Relaxed structures from a DFT study of a Si dangling bond (backed by three Si, a centre of the Pb family) near the interface of Si4O5N2 on Si(001)

They can include metastable forms and reference structures, such as a clean host or a free molecule. Learned potentials proposed many of the starting structures, and made any amorphous part.

A reaction's end (H7N22O54Si154, net moment 1 μB), relaxed in r2SCAN:
237
Lattice="11.5491 0 0 0 11.5491 0 -0.5436 -0.5228 28.8671" pbc="T T T"
O 10.91 7.292 0.166
O 0.395 11.35 0.297
O 3.304 11.324 0.321
Si 10.3 11.417 0.497
Si 2.197 3.556 0.649
Si 9.296 3.843 0.572
O 5.149 6.024 0.591
Si 4.946 11.251 0.622
Si 4.571 7.534 0.652
Si 5.198 3.282 0.823
Si 9.465 7.447 1.005
Si 2.27 7.588 1.01
Si 1.846 11.351 1.117
Si 9.559 1.788 1.809
O 5.55 8.07 1.841
Si 5.469 5.235 2.036
Si 1.789 5.525 2.015
Si 9.549 9.58 1.958
Si 5.485 1.456 2.132
Si 1.835 1.827 2.228
Si 9.373 5.516 2.23
Si 5.532 9.663 2.285
Si 1.816 9.422 2.376
Si 7.582 1.721 3.26
Si 11.351 1.859 3.407
Si 7.385 5.606 3.417
Si 11.4 5.559 3.424
Si 7.614 9.654 3.388
Si 3.644 5.561 3.501
Si 11.336 9.456 3.511
Si 3.694 1.725 3.625
Si 3.686 9.567 3.737
Si 7.492 3.65 4.732
Si 7.494 7.611 4.703
Si 7.579 -0.064 4.816
Si 11.351 7.499 4.81
Si 11.359 11.45 4.78
Si 3.694 3.687 4.91
Si 11.375 3.704 4.855
Si 3.694 7.513 4.871
Si 3.637 11.45 5.048
Si 9.402 7.534 6.135
Si 9.473 -0.102 6.191
Si 1.742 3.684 6.233
Si 5.638 3.673 6.211
Si 9.411 3.702 6.159
Si 1.731 7.535 6.184
Si 5.637 7.558 6.183
Si 5.653 11.431 6.217
Si 1.663 -0.11 6.251
Si 5.644 5.626 7.548
Si 9.414 5.63 7.538
Si 1.704 9.478 7.532
Si 5.612 9.487 7.546
Si 9.439 9.483 7.507
Si 1.719 1.785 7.611
Si 5.62 1.771 7.591
Si 9.451 1.798 7.569
Si 1.741 5.629 7.575
Si 3.675 1.759 8.92
Si 7.531 1.767 8.941
Si 3.694 5.637 8.912
Si 7.528 5.626 8.947
Si 11.35 5.635 8.923
Si 3.645 9.503 8.866
Si 7.531 9.498 8.905
Si 11.353 9.491 8.9
Si 11.361 1.786 8.958
Si 3.656 7.603 10.247
Si -0.178 -0.155 10.309
Si 3.656 -0.162 10.281
Si 7.519 -0.149 10.317
Si -0.179 3.702 10.296
Si 3.682 3.684 10.261
Si 7.518 3.683 10.286
Si -0.178 7.592 10.267
Si 7.52 7.585 10.264
Si 9.438 3.644 11.627
Si 1.768 3.672 11.636
Si 5.59 3.689 11.639
Si 1.745 7.574 11.648
Si 9.448 7.609 11.608
Si 5.579 7.664 11.601
Si 1.761 -0.165 11.683
Si 5.561 -0.15 11.661
Si 9.451 -0.147 11.679
Si 9.469 5.627 12.833
Si 5.53 5.706 12.85
Si 5.553 1.761 13.031
Si 1.754 5.606 12.959
Si 1.742 1.764 13.052
Si 9.451 1.757 13.071
Si 1.796 9.473 13.081
Si 5.612 9.528 13.098
Si 9.429 9.491 13.052
Si 7.51 5.784 14.044
Si -0.223 5.478 14.232
Si 3.687 5.703 14.315
Si 7.478 1.727 14.387
Si -0.181 9.425 14.373
Si -0.165 1.72 14.456
Si 3.652 1.835 14.451
Si 3.716 9.486 14.521
Si 7.549 9.625 14.507
Si 7.326 3.865 15.285
Si -0.129 7.389 15.532
Si 7.528 7.555 15.596
Si -0.178 -0.261 15.812
Si 3.723 -0.076 15.837
Si -0.258 3.658 15.812
Si 3.606 3.836 15.75
Si 3.733 7.507 15.881
Si 7.619 -0.019 16.055
Si 9.067 3.866 16.744
Si 5.624 4.452 16.804
Si 9.487 7.09 16.783
Si 1.686 6.912 16.936
Si 5.777 6.807 16.952
Si 1.77 11.154 17.044
Si 1.708 4.421 17.07
Si 5.581 -0.049 17.318
H 1.07 1.609 17.315
H 0.552 2.171 17.306
N 9.287 5.431 17.413
Si 9.677 -0.056 17.483
O 8.306 2.765 17.777
O 5.368 10.1 18.213
O 6.041 3.95 18.348
O 1.352 7.822 18.267
N 5.657 1.337 18.435
N 9.776 7.627 18.426
O 1.99 3.717 18.544
O 6.281 6.971 18.512
O 9.469 10.218 18.467
O 10.208 1.1 18.553
Si 6.906 2.596 18.608
Si 9.701 5.999 18.952
Si 1.849 -0.09 19.372
Si 9.385 8.925 19.435
O 11.132 5.43 19.464
N 3.565 -0.116 19.614
O 3.416 8.65 19.574
Si 4.429 9.923 19.554
Si 1.808 8.357 19.717
Si 4.543 1.31 19.794
N 1.049 1.462 19.927
Si 7.134 7.049 19.892
Si 10.867 1.305 20.04
Si 1.924 3.025 20.018
N 7.796 8.651 20.023
O 7.411 2.312 20.111
N 8.483 5.91 20.127
N 1.194 9.969 20.109
N 3.482 2.512 20.568
O 1.362 7.078 20.705
O 7.558 -0.313 20.807
Si 0.443 5.682 20.825
O 10.363 9.018 20.781
O 5.41 9.694 20.819
O 10.607 -0.016 20.924
O 10.159 2.493 20.897
H 6.139 6.816 20.939
O 1.317 4.268 20.972
Si 7.014 9.734 21.075
Si 7.053 1.176 21.236
Si -0.109 10.181 21.211
N 5.371 1.153 21.348
Si 9.011 5.634 21.735
N 10.746 5.857 22.035
H 2.902 0.513 22.09
Si 3.88 1.604 22.075
O 8.624 4.143 22.228
Si 9.261 2.662 22.263
O 8.007 1.638 22.456
O 8.095 6.685 22.562
O 7.318 9.265 22.61
O 0.515 10.374 22.704
Si 7.229 7.81 23.323
O 5.64 7.425 23.37
O 3.947 2.045 23.645
O 10.187 2.44 23.56
Si 10.959 6.158 23.722
H 1.238 4.706 23.752
O 10.805 7.744 24.073
Si 1.005 10.895 24.186
H 7.074 4.379 24.337
N 0.86 5.458 24.313
O 3.225 8.093 24.34
O 2.517 -0.069 24.375
O 9.646 5.533 24.463
O 0.065 0.566 24.661
Si 4.705 7.513 24.689
Si 3.583 1.04 24.917
Si 10.485 1.675 24.948
N 7.836 7.747 24.924
N 0.877 9.487 25.144
N 7.107 4.951 25.169
Si 8.383 6.083 25.322
Si 10.904 8.755 25.346
O 4.918 0.273 25.421
O 4.597 6.027 25.374
O 9.788 9.918 25.427
Si 2.197 8.503 25.55
O 9.202 0.926 25.596
N 5.378 8.62 25.823
O 10.982 2.801 25.982
Si 1.348 5.55 25.968
Si 7.059 8.831 26.037
N 7.272 10.553 26.023
O 3.03 1.952 26.134
Si 5.731 5.145 26.166
O 1.809 7.077 26.219
Si 8.899 11.019 26.238
O 2.477 4.47 26.395
Si 5.933 -0.079 26.654
O 10.874 7.916 26.723
O 2.961 9.38 26.66
N 5.097 3.672 26.792
N 8.867 6.152 26.948
Si 3.403 3.288 27.014
N 0.006 5.26 27.014
Si 4.456 9.102 27.175
O 6.492 1.299 27.301
Si -0.396 3.622 27.355
O 6.29 6.035 27.416
Si 10.456 6.512 27.429
O 7.454 8.382 27.555
O 9.227 11.016 27.831
Si 6.082 2.755 27.926
Si 7.623 6.795 27.95
N 5.101 10.541 27.882
O 0.727 2.829 28.191
O 4.379 7.889 28.222
O 9.899 3.607 28.342
O 7.438 3.449 28.469
H 1.206 7.315 28.524
N 3.192 2.986 28.729

A reaction's end (H7N22O54Si154, net moment 1 μB), relaxed in r2SCAN:
237
Lattice="11.5491 0 0 0 11.5491 0 -0.5436 -0.5228 28.8671" pbc="T T T"
O 10.913 7.286 0.161
O 3.306 11.324 0.324
O 0.398 11.35 0.3
Si 10.303 11.415 0.501
Si 9.299 3.839 0.564
O 5.153 6.023 0.591
Si 4.949 11.251 0.625
Si 2.198 3.557 0.656
Si 4.574 7.534 0.653
Si 5.196 3.281 0.824
Si 9.469 7.444 1.002
Si 2.274 7.586 1.011
Si 1.848 11.351 1.12
Si 9.562 1.787 1.809
O 5.552 8.069 1.842
Si 5.473 5.233 2.036
Si 1.794 5.525 2.021
Si 9.554 9.576 1.959
Si 5.487 1.456 2.134
Si 1.839 1.826 2.232
Si 9.38 5.512 2.225
Si 5.535 9.662 2.286
Si 1.819 9.421 2.376
Si 7.585 1.719 3.262
Si 11.354 1.858 3.409
Si 7.391 5.601 3.415
Si 11.404 5.557 3.425
Si 7.618 9.65 3.388
Si 3.65 5.559 3.505
Si 11.34 9.453 3.512
Si 3.698 1.723 3.63
Si 3.689 9.566 3.738
Si 7.496 3.647 4.734
Si 7.498 7.607 4.703
Si 7.583 -0.068 4.817
Si 11.355 7.497 4.81
Si 11.363 11.447 4.78
Si 3.699 3.685 4.914
Si 11.378 3.702 4.857
Si 3.698 7.512 4.872
Si 3.64 11.447 5.051
Si 9.407 7.531 6.135
Si 9.478 -0.106 6.191
Si 1.745 3.682 6.235
Si 5.644 3.672 6.216
Si 9.415 3.7 6.161
Si 1.734 7.533 6.185
Si 5.64 7.556 6.183
Si 5.658 11.427 6.22
Si 1.665 -0.114 6.252
Si 9.419 5.629 7.539
Si 1.705 9.475 7.533
Si 5.617 9.483 7.549
Si 9.445 9.478 7.508
Si 1.723 1.781 7.612
Si 5.626 1.767 7.594
Si 9.455 1.793 7.569
Si 1.743 5.628 7.576
Si 5.648 5.627 7.551
Si 3.679 1.755 8.921
Si 7.538 1.762 8.943
Si 3.696 5.635 8.914
Si 7.534 5.632 8.947
Si 11.353 5.632 8.926
Si 3.646 9.5 8.866
Si 7.539 9.492 8.906
Si 11.356 9.486 8.905
Si 11.364 1.782 8.96
Si 3.659 7.601 10.248
Si -0.177 -0.159 10.313
Si 3.655 -0.167 10.284
Si 7.526 -0.157 10.317
Si -0.175 3.698 10.297
Si 3.683 3.68 10.26
Si 7.522 3.685 10.276
Si -0.175 7.587 10.275
Si 7.535 7.586 10.276
Si 9.436 3.648 11.62
Si 1.771 3.662 11.638
Si 5.597 3.689 11.628
Si 9.463 7.61 11.633
Si 5.584 7.667 11.598
Si 1.76 -0.166 11.691
Si 5.565 -0.157 11.656
Si 9.455 -0.151 11.685
Si 1.748 7.566 11.654
Si 5.539 5.706 12.838
Si 9.487 5.614 12.85
Si 5.558 1.759 13.013
Si 1.763 5.592 12.963
Si 1.738 1.762 13.066
Si 9.44 1.766 13.058
Si 1.8 9.466 13.083
Si 5.622 9.526 13.101
Si 9.452 9.498 13.081
Si 7.514 5.786 14.037
Si -0.201 5.447 14.249
Si 3.703 5.685 14.306
Si -0.194 1.707 14.446
Si 7.473 1.724 14.381
Si 3.671 1.812 14.438
Si -0.152 9.425 14.412
Si 3.722 9.466 14.513
Si 7.556 9.627 14.516
Si 7.279 3.866 15.262
Si -0.119 7.359 15.53
Si 7.535 7.551 15.595
Si 3.622 3.817 15.737
Si -0.189 -0.231 15.824
Si 3.74 -0.107 15.812
Si 3.746 7.491 15.866
Si -0.266 3.499 15.98
Si 7.615 -0.015 16.062
Si 9.01 3.867 16.718
Si 5.612 4.456 16.804
Si 9.493 7.078 16.781
Si 1.702 6.913 16.927
Si 1.757 0.165 17.024
H 1.797 1.662 17.046
Si 5.782 6.806 16.95
Si 1.76 4.431 17.074
Si 5.574 -0.046 17.316
H -0.213 2.696 17.297
N 9.275 5.417 17.408
Si 9.663 -0.055 17.491
O 8.279 2.759 17.762
O 1.366 7.875 18.222
O 5.354 10.107 18.216
O 6.029 3.953 18.347
N 5.639 1.341 18.433
N 9.771 7.612 18.426
O 9.461 10.196 18.446
O 6.276 6.975 18.511
O 10.173 1.075 18.59
Si 6.888 2.596 18.606
O 2.016 3.738 18.552
Si 9.685 5.983 18.95
Si 1.836 -0.056 19.359
Si 9.383 8.917 19.43
O 11.118 5.418 19.459
N 3.551 -0.108 19.622
O 3.408 8.663 19.578
Si 4.42 9.935 19.561
Si 1.797 8.379 19.691
Si 4.531 1.316 19.797
N 1.031 1.492 19.934
Si 7.126 7.051 19.893
Si 1.919 3.042 20.022
N 7.795 8.65 20.025
Si 10.854 1.316 20.058
O 7.398 2.315 20.108
N 8.469 5.905 20.127
N 1.175 9.993 20.059
N 3.474 2.518 20.575
O 1.339 7.096 20.666
O 7.555 -0.307 20.804
Si 0.432 5.693 20.813
O 10.366 9.025 20.77
O 5.409 9.7 20.819
O 10.14 2.505 20.908
H 6.129 6.822 20.939
O 10.612 -0.001 20.958
O 1.317 4.29 20.973
Si 7.013 9.739 21.074
Si 7.043 1.18 21.235
Si -0.104 10.188 21.196
N 5.362 1.154 21.348
Si 9.002 5.639 21.735
N 10.739 5.866 22.028
H 2.892 0.519 22.095
Si 3.872 1.608 22.079
O 8.61 4.154 22.238
Si 9.243 2.671 22.273
O 7.99 1.646 22.459
O 8.092 6.696 22.558
O 7.316 9.274 22.61
O 0.552 10.346 22.681
Si 7.226 7.818 23.323
O 5.638 7.432 23.369
O 3.944 2.046 23.65
O 10.167 2.453 23.57
H 1.244 4.721 23.737
Si 10.955 6.164 23.716
O 10.799 7.75 24.067
Si 1.011 10.884 24.168
H 7.071 4.382 24.334
N 0.857 5.463 24.306
O 3.224 8.095 24.341
O 2.517 -0.071 24.377
O 9.643 5.538 24.46
O 0.053 0.552 24.614
Si 4.704 7.516 24.69
Si 3.582 1.039 24.919
Si 10.49 1.668 24.942
N 7.833 7.75 24.924
N 0.876 9.485 25.14
N 7.105 4.953 25.167
Si 8.38 6.086 25.32
Si 10.903 8.755 25.344
O 4.918 0.273 25.422
O 4.596 6.029 25.373
O 9.787 9.916 25.431
O 9.212 0.925 25.606
Si 2.195 8.502 25.551
N 5.376 8.622 25.824
O 11.016 2.78 25.977
Si 1.346 5.547 25.962
Si 7.058 8.833 26.038
N 7.272 10.555 26.025
O 3.03 1.948 26.138
Si 5.729 5.146 26.165
O 1.809 7.074 26.218
Si 8.9 11.018 26.243
O 2.474 4.467 26.39
Si 5.933 -0.078 26.656
O 10.877 7.91 26.718
O 2.957 9.377 26.663
N 5.095 3.673 26.792
N 8.865 6.153 26.945
Si 3.401 3.287 27.014
N 0.002 5.253 27.006
Si 4.454 9.104 27.176
O 6.493 1.301 27.302
Si -0.393 3.613 27.348
O 6.289 6.036 27.415
Si 10.455 6.507 27.424
O 7.453 8.382 27.556
O 9.226 11.011 27.836
Si 6.078 2.755 27.927
Si 7.622 6.795 27.949
N 5.1 10.542 27.882
O 0.722 2.831 28.205
O 4.381 7.89 28.224
O 9.885 3.589 28.312
O 7.429 3.452 28.479
H 1.208 7.308 28.525
N 3.19 2.988 28.73

A reaction's end (H7N22O54Si154, net moment 1 μB), relaxed in r2SCAN:
237
Lattice="11.5491 0 0 0 11.5491 0 -0.5436 -0.5228 28.8671" pbc="T T T"
O 10.911 7.296 0.166
O 3.304 11.325 0.321
O 0.395 11.351 0.296
Si 10.3 11.42 0.494
Si 2.194 3.557 0.648
Si 9.297 3.846 0.569
O 5.147 6.025 0.589
Si 4.571 7.537 0.649
Si 4.947 11.254 0.621
Si 5.195 3.283 0.823
Si 9.466 7.45 1.004
Si 2.271 7.589 1.01
Si 1.845 11.351 1.116
Si 9.559 1.79 1.808
O 5.552 8.072 1.837
Si 5.468 5.236 2.034
Si 1.79 5.526 2.015
Si 9.55 9.582 1.958
Si 5.484 1.457 2.131
Si 1.835 1.827 2.227
Si 9.374 5.518 2.228
Si 5.533 9.664 2.283
Si 1.816 9.423 2.375
Si 7.582 1.721 3.259
Si 11.351 1.859 3.407
Si 7.385 5.605 3.415
Si 11.401 5.559 3.423
Si 7.614 9.653 3.387
Si 3.645 5.56 3.501
Si 11.336 9.456 3.51
Si 3.694 1.724 3.625
Si 3.686 9.566 3.736
Si 7.493 3.649 4.731
Si 7.495 7.61 4.702
Si 7.58 -0.065 4.816
Si 11.352 7.498 4.809
Si 11.36 11.449 4.78
Si 3.695 3.686 4.909
Si 11.376 3.703 4.854
Si 3.695 7.513 4.87
Si 3.638 11.448 5.048
Si 9.403 7.532 6.134
Si 9.474 -0.105 6.189
Si 1.743 3.682 6.232
Si 5.639 3.672 6.21
Si 9.412 3.7 6.158
Si 1.732 7.534 6.184
Si 5.637 7.556 6.183
Si 5.654 11.428 6.219
Si 1.664 -0.113 6.251
Si 5.645 5.624 7.548
Si 9.416 5.627 7.537
Si 1.705 9.475 7.532
Si 5.614 9.483 7.548
Si 9.44 9.48 7.506
Si 1.721 1.782 7.61
Si 5.622 1.769 7.591
Si 9.452 1.795 7.568
Si 1.742 5.627 7.574
Si 3.676 1.756 8.92
Si 7.533 1.764 8.94
Si 3.695 5.633 8.912
Si 7.53 5.624 8.946
Si 11.351 5.63 8.922
Si 3.646 9.498 8.867
Si 7.535 9.493 8.907
Si 11.353 9.487 8.899
Si 11.362 1.782 8.957
Si 3.658 7.597 10.249
Si -0.178 -0.16 10.308
Si 3.657 -0.166 10.281
Si 7.52 -0.153 10.316
Si -0.178 3.697 10.295
Si 3.682 3.68 10.261
Si 7.519 3.68 10.283
Si -0.177 7.587 10.266
Si 7.529 7.579 10.268
Si 9.438 3.64 11.626
Si 1.769 3.665 11.637
Si 5.592 3.685 11.636
Si 1.744 7.567 11.649
Si 9.457 7.599 11.617
Si 5.584 7.658 11.598
Si 1.761 -0.169 11.683
Si 5.563 -0.155 11.661
Si 9.452 -0.152 11.678
Si 9.479 5.615 12.845
Si 5.537 5.701 12.847
Si 5.554 1.757 13.03
Si 1.752 5.598 12.96
Si 1.748 1.758 13.055
Si 9.449 1.754 13.068
Si 1.8 9.467 13.079
Si 5.618 9.521 13.096
Si 9.437 9.488 13.053
Si 7.514 5.775 14.046
Si -0.214 5.451 14.253
Si 3.69 5.702 14.305
Si 7.479 1.722 14.386
Si -0.172 9.427 14.378
Si -0.166 1.714 14.453
Si 3.657 1.828 14.451
Si 3.722 9.471 14.517
Si 7.555 9.616 14.505
Si 7.329 3.857 15.291
Si -0.134 7.384 15.527
Si 7.527 7.547 15.596
Si 3.595 3.841 15.739
Si -0.183 -0.244 15.812
Si 3.735 -0.097 15.829
Si -0.265 3.622 15.838
Si 3.733 7.495 15.88
Si 7.624 -0.029 16.049
Si 9.067 3.862 16.755
Si 5.62 4.44 16.799
Si 9.486 7.088 16.784
Si 1.676 6.905 16.927
Si 1.758 -0.303 17.027
Si 5.777 6.796 16.954
Si 1.68 4.411 17.068
Si 5.599 -0.071 17.325
N 9.291 5.431 17.417
Si 9.678 -0.05 17.476
H 3.031 1.723 17.636
H 3.558 2.249 17.743
O 8.312 2.766 17.793
O 5.365 10.075 18.211
O 6.02 3.915 18.341
O 1.357 7.818 18.259
N 9.775 7.632 18.424
O 10.23 1.113 18.526
N 5.71 1.291 18.463
O 6.283 6.962 18.513
O 9.47 10.229 18.466
Si 6.915 2.583 18.62
O 1.912 3.778 18.572
Si 9.703 6.004 18.956
Si 1.851 -0.077 19.357
Si 9.384 8.933 19.431
O 11.13 5.436 19.473
N 3.567 -0.12 19.609
O 3.414 8.646 19.578
Si 4.427 9.918 19.555
Si 1.805 8.359 19.71
Si 4.549 1.301 19.794
N 1.052 1.477 19.905
Si 7.135 7.055 19.893
Si 10.871 1.318 20.021
Si 1.917 3.041 20.023
N 7.795 8.659 20.018
O 7.409 2.333 20.133
N 8.482 5.917 20.129
N 1.191 9.978 20.087
N 3.486 2.521 20.555
O 1.357 7.086 20.704
O 7.556 -0.305 20.811
Si 0.443 5.686 20.833
O 10.363 9.028 20.776
O 5.41 9.697 20.82
O 10.612 -0.004 20.905
O 10.158 2.498 20.886
H 6.14 6.828 20.941
O 1.317 4.273 21
Si 7.015 9.74 21.075
Si 7.05 1.183 21.245
Si -0.107 10.193 21.196
N 5.367 1.156 21.355
Si 9.011 5.638 21.737
N 10.744 5.864 22.039
H 2.889 0.538 22.084
Si 3.876 1.621 22.071
O 8.628 4.146 22.227
Si 9.264 2.664 22.257
O 8.011 1.64 22.462
O 8.093 6.686 22.566
O 7.32 9.268 22.609
O 0.519 10.384 22.69
Si 7.229 7.814 23.323
O 5.64 7.429 23.37
O 3.943 2.055 23.644
O 10.195 2.442 23.551
H 1.238 4.712 23.749
Si 10.957 6.162 23.725
O 10.8 7.747 24.076
Si 1.007 10.899 24.176
H 7.074 4.381 24.34
N 0.86 5.463 24.313
O 3.225 8.096 24.338
O 2.519 -0.065 24.368
O 9.645 5.535 24.467
O 0.066 0.567 24.656
Si 4.705 7.516 24.689
Si 3.582 1.046 24.913
Si 10.488 1.679 24.942
N 7.834 7.751 24.925
N 0.877 9.49 25.134
N 7.107 4.955 25.171
Si 8.382 6.088 25.323
Si 10.904 8.76 25.346
O 4.917 0.28 25.418
O 4.597 6.032 25.375
O 9.788 9.923 25.427
Si 2.196 8.507 25.545
O 9.204 0.931 25.591
N 5.377 8.624 25.822
O 10.984 2.805 25.977
Si 1.348 5.554 25.967
Si 7.059 8.836 26.037
N 7.271 10.559 26.022
O 3.029 1.956 26.132
Si 5.73 5.149 26.168
O 1.809 7.082 26.217
Si 8.899 11.025 26.236
O 2.476 4.475 26.396
Si 5.932 -0.074 26.652
O 10.876 7.923 26.725
O 2.959 9.386 26.656
N 5.096 3.676 26.793
N 8.867 6.16 26.949
Si 3.402 3.291 27.013
N 0.005 5.264 27.013
Si 4.453 9.107 27.173
O 6.492 1.303 27.3
Si -0.398 3.626 27.351
O 6.29 6.039 27.418
Si 10.457 6.518 27.429
O 7.452 8.387 27.556
O 9.227 11.023 27.829
Si 6.08 2.757 27.926
N 5.099 10.545 27.879
Si 7.622 6.801 27.951
O 0.723 2.832 28.191
O 4.375 7.893 28.22
O 9.894 3.607 28.333
O 7.434 3.452 28.472
H 1.206 7.315 28.523
N 3.19 2.987 28.728

A reaction's end (H7N22O54Si154, net moment 1 μB), relaxed in r2SCAN:
237
Lattice="11.5491 0 0 0 11.5491 0 -0.5436 -0.5228 28.8671" pbc="T T T"
O 10.91 7.292 0.165
O 0.395 11.348 0.297
O 3.304 11.322 0.323
Si 10.3 11.417 0.497
Si 9.297 3.842 0.566
O 5.149 6.022 0.588
Si 4.572 7.533 0.649
Si 4.947 11.252 0.622
Si 2.194 3.555 0.651
Si 5.193 3.28 0.822
Si 9.465 7.447 1.004
Si 2.271 7.584 1.01
Si 1.845 11.348 1.117
Si 9.56 1.787 1.809
O 5.555 8.069 1.835
Si 5.469 5.232 2.033
Si 1.791 5.522 2.018
Si 9.551 9.578 1.959
Si 5.485 1.455 2.133
Si 1.836 1.823 2.229
Si 9.377 5.513 2.226
Si 5.534 9.66 2.282
Si 1.817 9.418 2.374
Si 7.583 1.714 3.262
Si 11.352 1.853 3.41
Si 7.388 5.598 3.414
Si 11.402 5.553 3.424
Si 7.615 9.647 3.387
Si 3.647 5.555 3.501
Si 11.338 9.45 3.51
Si 3.696 1.718 3.627
Si 3.687 9.561 3.734
Si 7.495 3.643 4.732
Si 7.496 7.603 4.701
Si 7.582 -0.073 4.818
Si 11.354 7.492 4.808
Si 11.362 11.441 4.782
Si 3.697 3.68 4.911
Si 11.377 3.697 4.857
Si 3.697 7.507 4.869
Si 3.64 11.441 5.048
Si 9.405 7.524 6.131
Si 1.745 3.676 6.234
Si 5.641 3.665 6.212
Si 9.413 3.693 6.161
Si 1.734 7.526 6.182
Si 5.638 7.548 6.181
Si 5.655 11.418 6.22
Si 9.476 11.433 6.194
Si 1.667 11.427 6.252
Si 5.647 5.619 7.549
Si 9.418 5.623 7.537
Si 1.709 9.465 7.533
Si 5.615 9.472 7.55
Si 9.444 9.465 7.509
Si 1.723 1.774 7.61
Si 5.624 1.759 7.591
Si 9.453 1.785 7.569
Si 1.744 5.621 7.574
Si 3.678 1.745 8.919
Si 7.534 1.753 8.941
Si 3.697 5.625 8.913
Si 7.532 5.624 8.945
Si 11.353 5.625 8.922
Si 3.648 9.484 8.871
Si 7.536 9.478 8.907
Si 11.36 9.471 8.903
Si 11.364 1.772 8.956
Si -0.176 -0.173 10.304
Si 3.658 -0.178 10.281
Si 7.524 -0.17 10.313
Si -0.178 3.691 10.29
Si 3.683 3.67 10.258
Si 7.521 3.677 10.272
Si -0.165 7.573 10.277
Si 3.661 7.584 10.258
Si 7.529 7.572 10.281
Si 1.768 3.647 11.63
Si 9.435 3.64 11.616
Si 5.598 3.679 11.625
Si 5.58 7.649 11.619
Si 9.464 7.602 11.622
Si 1.759 -0.189 11.679
Si 5.567 -0.173 11.656
Si 9.455 -0.159 11.675
Si 1.758 7.538 11.671
Si 9.482 5.613 12.837
Si 5.534 5.678 12.863
Si 1.734 1.741 13.042
Si 5.566 1.748 13.001
Si 1.765 5.555 12.986
Si 9.442 1.755 13.052
Si 1.804 9.45 13.083
Si 5.612 9.516 13.116
Si 9.446 9.492 13.065
Si 7.522 5.779 14.043
Si -0.219 5.433 14.252
Si 3.703 5.65 14.34
Si -0.187 1.7 14.44
Si 7.478 1.72 14.377
Si 3.667 1.795 14.393
Si -0.159 9.415 14.391
Si 3.71 9.449 14.536
Si 7.559 9.629 14.511
Si 7.349 3.858 15.277
Si -0.131 7.364 15.523
Si 7.535 7.557 15.59
Si -0.19 -0.251 15.807
Si 3.729 -0.095 15.813
Si -0.271 3.609 15.833
Si 3.622 3.631 15.943
Si 3.73 7.459 15.89
Si 7.621 -0.014 16.057
Si 9.074 3.857 16.753
Si 5.677 4.483 16.797
Si 9.486 7.083 16.78
Si 1.667 6.892 16.936
Si 1.735 0.175 17.024
H 1.652 1.669 17.027
Si 5.79 6.825 16.956
H 3.748 2.617 17.106
Si 1.653 4.402 17.086
Si 5.581 -0.036 17.312
N 9.287 5.427 17.418
Si 9.68 -0.042 17.478
O 8.319 2.751 17.781
O 1.357 7.861 18.234
O 5.356 10.111 18.205
O 6.075 3.962 18.341
N 5.68 1.333 18.448
N 9.768 7.635 18.419
O 10.247 1.113 18.533
O 6.28 6.993 18.517
O 9.468 10.235 18.465
Si 6.918 2.599 18.613
O 1.893 3.759 18.584
Si 9.697 6.007 18.955
Si 1.842 -0.046 19.365
Si 9.384 8.938 19.428
O 11.127 5.445 19.472
N 3.56 -0.095 19.613
O 3.41 8.673 19.564
Si 4.424 9.945 19.552
Si 1.801 8.382 19.694
Si 4.54 1.331 19.79
Si 7.134 7.068 19.897
Si 10.864 1.323 20.04
N 1.041 1.491 19.961
Si 1.905 3.05 20.044
N 7.798 8.669 20.024
O 7.413 2.332 20.122
N 8.479 5.927 20.13
N 1.185 9.998 20.062
N 3.478 2.538 20.563
O 1.354 7.105 20.683
O 7.554 -0.295 20.815
Si 0.44 5.705 20.83
O 10.372 9.026 20.766
O 5.409 9.712 20.813
O 10.596 -0.004 20.917
O 10.141 2.505 20.893
H 6.138 6.838 20.943
O 1.316 4.297 21.01
Si 7.012 9.751 21.076
Si 7.045 1.193 21.242
Si -0.106 10.199 21.186
N 5.364 1.174 21.347
Si 9.008 5.651 21.737
N 10.741 5.88 22.036
H 2.891 0.541 22.084
Si 3.874 1.627 22.072
O 8.621 4.161 22.23
Si 9.251 2.677 22.264
O 7.995 1.657 22.466
O 8.092 6.7 22.563
O 7.31 9.278 22.611
O 0.535 10.376 22.677
Si 7.224 7.823 23.324
O 5.636 7.433 23.37
O 3.944 2.058 23.646
O 10.18 2.454 23.559
H 1.242 4.727 23.739
Si 10.954 6.169 23.724
O 10.796 7.754 24.077
Si 1.007 10.898 24.166
H 7.07 4.388 24.336
N 0.856 5.468 24.31
O 3.223 8.099 24.338
O 2.516 -0.061 24.366
O 9.641 5.541 24.464
O 0.056 0.564 24.631
Si 4.702 7.519 24.689
Si 3.58 1.048 24.912
Si 10.486 1.679 24.94
N 7.831 7.756 24.925
N 0.875 9.494 25.131
N 7.104 4.959 25.169
Si 8.379 6.093 25.321
Si 10.902 8.765 25.348
O 4.914 0.28 25.419
O 4.594 6.034 25.375
O 9.786 9.926 25.432
Si 2.193 8.51 25.545
O 9.206 0.934 25.598
N 5.374 8.627 25.823
O 11.001 2.797 25.975
Si 1.345 5.555 25.965
Si 7.055 8.839 26.039
N 7.269 10.561 26.023
O 3.027 1.958 26.132
Si 5.728 5.151 26.167
O 1.805 7.084 26.216
Si 8.897 11.028 26.24
O 2.473 4.476 26.396
Si 5.929 -0.073 26.652
O 10.876 7.924 26.726
O 2.955 9.387 26.657
N 5.093 3.678 26.793
N 8.865 6.163 26.946
Si 3.399 3.292 27.012
N 0.001 5.263 27.009
Si 4.45 9.108 27.174
O 6.49 1.305 27.299
Si -0.398 3.623 27.348
O 6.289 6.041 27.417
Si 10.455 6.518 27.427
O 7.449 8.389 27.557
O 9.224 11.022 27.833
Si 6.077 2.758 27.926
N 5.097 10.546 27.88
Si 7.621 6.802 27.95
O 0.72 2.834 28.197
O 4.371 7.893 28.22
O 9.887 3.599 28.32
O 7.428 3.453 28.477
H 1.208 7.305 28.523
N 3.188 2.986 28.728
